Relaxed structures: W on CdZnTe2(001)

The contact is strained to fit the semiconductor's face, in one or more orientations, and the learned potential PET-MAD chose the terminations. DFT then relaxed each cell, with the semiconductor's middle held.

A periodic cell with two interfaces (Cd12Te29W48Zn11), relaxed in r2SCAN:
100
Lattice="4.4678 4.4678 0 -8.9355 4.4678 0 2.8002 -0.1431 40.6214" pbc="T T T"
Te -6.702 4.468 0
Te -2.234 4.468 0
Te 2.234 4.468 0
Cd -2.234 2.234 1.724
Cd 2.234 2.234 1.724
Cd -2.234 6.702 1.724
Te 0 2.234 3.447
Te -4.468 6.702 3.447
Te 0 6.702 3.447
Zn -4.468 4.468 4.912
Zn 0 4.468 4.912
Zn 4.468 4.468 4.912
Te -6.702 4.468 6.376
Te -2.234 4.468 6.376
Te 2.234 4.468 6.376
Cd -2.345 2.229 8.025
Cd 2.378 2.215 8.146
Cd -2.281 6.717 8.198
Te -0.022 2.036 9.607
Zn -0.071 4.481 9.88
Te 0.026 6.935 9.883
Te -4.451 6.957 10.028
Zn -4.253 6.456 12.616
Te -6.316 4.154 12.744
Te -2.147 4.374 12.747
Te -0.856 0.89 12.917
Te 1.27 3.292 12.915
W -2.562 2.617 14.904
W -0.306 4.85 14.888
W -5.94 5.98 14.875
W -3.705 8.244 14.858
W -5.259 3.095 14.971
W -3.186 5.496 14.978
W 0.231 2.066 15.093
W 2.456 4.304 15.086
W -1.464 3.755 17.081
W -4.234 4.3 17.091
W -7.019 4.857 17.077
W -1.999 6.539 17.079
W -4.812 7.109 17.128
W 1.357 3.181 17.205
W 3.575 5.422 17.205
W 0.809 5.957 17.151
W -2.564 2.638 19.329
W -0.343 4.871 19.319
W -3.112 5.414 19.306
W -5.907 5.968 19.318
W -0.89 7.664 19.309
W -3.663 8.202 19.311
W 0.231 2.071 19.359
W 2.469 4.301 19.379
W 1.891 0.408 21.543
W 4.138 2.637 21.538
W -1.428 3.732 21.549
W -4.236 4.305 21.486
W 3.592 5.411 21.55
W 0.798 5.966 21.544
W -2.001 6.537 21.493
W 1.341 3.193 21.552
W 3.034 1.497 23.722
W -2.572 2.64 23.725
W -3.12 5.423 23.654
W -0.88 7.654 23.652
W 0.233 2.066 23.783
W 5.254 3.736 23.768
W 2.469 4.303 23.771
W -0.317 4.864 23.771
W -4.232 4.307 25.75
W -1.994 6.53 25.763
W 1.411 3.129 25.859
W 3.523 5.474 25.868
W 1.918 0.359 26.003
W 4.164 2.631 25.98
W -1.447 3.766 26.014
W 0.77 5.98 25.981
Te -3.059 5.336 27.932
Te -0.922 7.726 27.924
Te 0.36 4.231 28.179
Te 4.588 4.357 28.187
Cd 2.43 2.036 28.375
Cd -2.028 2.088 28.434
Cd -3.807 6.657 30.911
Te 2.484 2.038 31.248
Te -1.52 2.14 31.206
Te -1.212 6.528 31.398
Zn 2.735 4.457 32.702
Zn -6.131 4.223 32.841
Zn -1.666 4.286 32.76
Te -3.901 4.325 34.245
Te 0.566 4.325 34.245
Te 5.034 4.325 34.245
Cd 0.566 2.091 35.969
Cd -3.901 6.558 35.969
Cd 0.566 6.558 35.969
Te -1.668 2.091 37.692
Te 2.8 2.091 37.692
Te -1.668 6.558 37.692
Zn -6.135 4.325 39.157
Zn -1.668 4.325 39.157
Zn 2.8 4.325 39.157

A periodic cell with two interfaces (Cd8Te19W32Zn9), relaxed in r2SCAN:
68
Lattice="4.4678 4.4678 0 -4.4678 4.4678 0 -0.0128 0.3529 40.3976" pbc="T T T"
Te -2.234 4.468 0
Te 2.234 4.468 0
Cd -2.234 6.702 1.724
Cd 2.234 6.702 1.724
Te 0 2.234 3.447
Te 0 6.702 3.447
Zn 0 4.468 4.912
Zn 0 8.936 4.912
Te -2.234 4.468 6.376
Te 2.234 4.468 6.376
Cd -2.235 6.627 8.163
Cd 2.233 6.627 8.163
Te -0.001 2.912 9.679
Te -0.001 7.378 9.679
Te 2.231 4.75 12.096
Te -2.237 4.751 12.097
Zn -0.003 2.492 12.239
Zn -0.002 6.96 12.239
W -0.003 0.289 13.934
W -2.236 2.529 13.927
W 2.231 2.529 13.926
W -0.003 4.757 13.931
W -0.003 2.529 15.405
W -2.236 4.761 15.423
W 2.231 4.76 15.424
W -0.002 6.996 15.404
W -0.003 0.294 17.044
W -2.237 2.526 17.037
W 2.231 2.526 17.034
W -0.003 4.762 17.039
W -0.003 2.528 18.587
W -2.236 4.762 18.581
W 2.23 4.76 18.58
W -0.003 6.995 18.587
W -0.003 0.294 20.212
W -2.237 2.528 20.204
W 2.231 2.528 20.201
W -0.003 4.762 20.201
W -2.235 4.758 21.747
W 2.229 4.766 21.747
W -0.007 2.531 21.755
W 0 6.993 21.755
W -0.003 0.294 23.371
W -2.237 2.528 23.411
W 2.231 2.528 23.375
W -0.003 4.762 23.363
W 0.034 2.541 24.869
W 2.224 4.73 24.857
W -2.229 4.796 24.86
W -0.043 6.982 24.871
Zn -2.238 2.527 26.446
Te -0.004 0.295 26.587
Te 1.051 3.79 27.14
Te -1.064 5.741 27.151
Cd -2.241 2.544 29.007
Cd 2.224 2.571 29.655
Te -0.134 2.561 31.098
Te 0.113 7.073 31.094
Zn -0.013 0.35 32.598
Zn -0.013 4.819 32.571
Te -2.247 4.821 34.021
Te 2.221 4.821 34.021
Cd -2.247 2.587 35.745
Cd 2.221 2.587 35.745
Te -0.013 2.587 37.468
Te -0.013 7.054 37.468
Zn -0.013 0.353 38.933
Zn -0.013 4.821 38.933
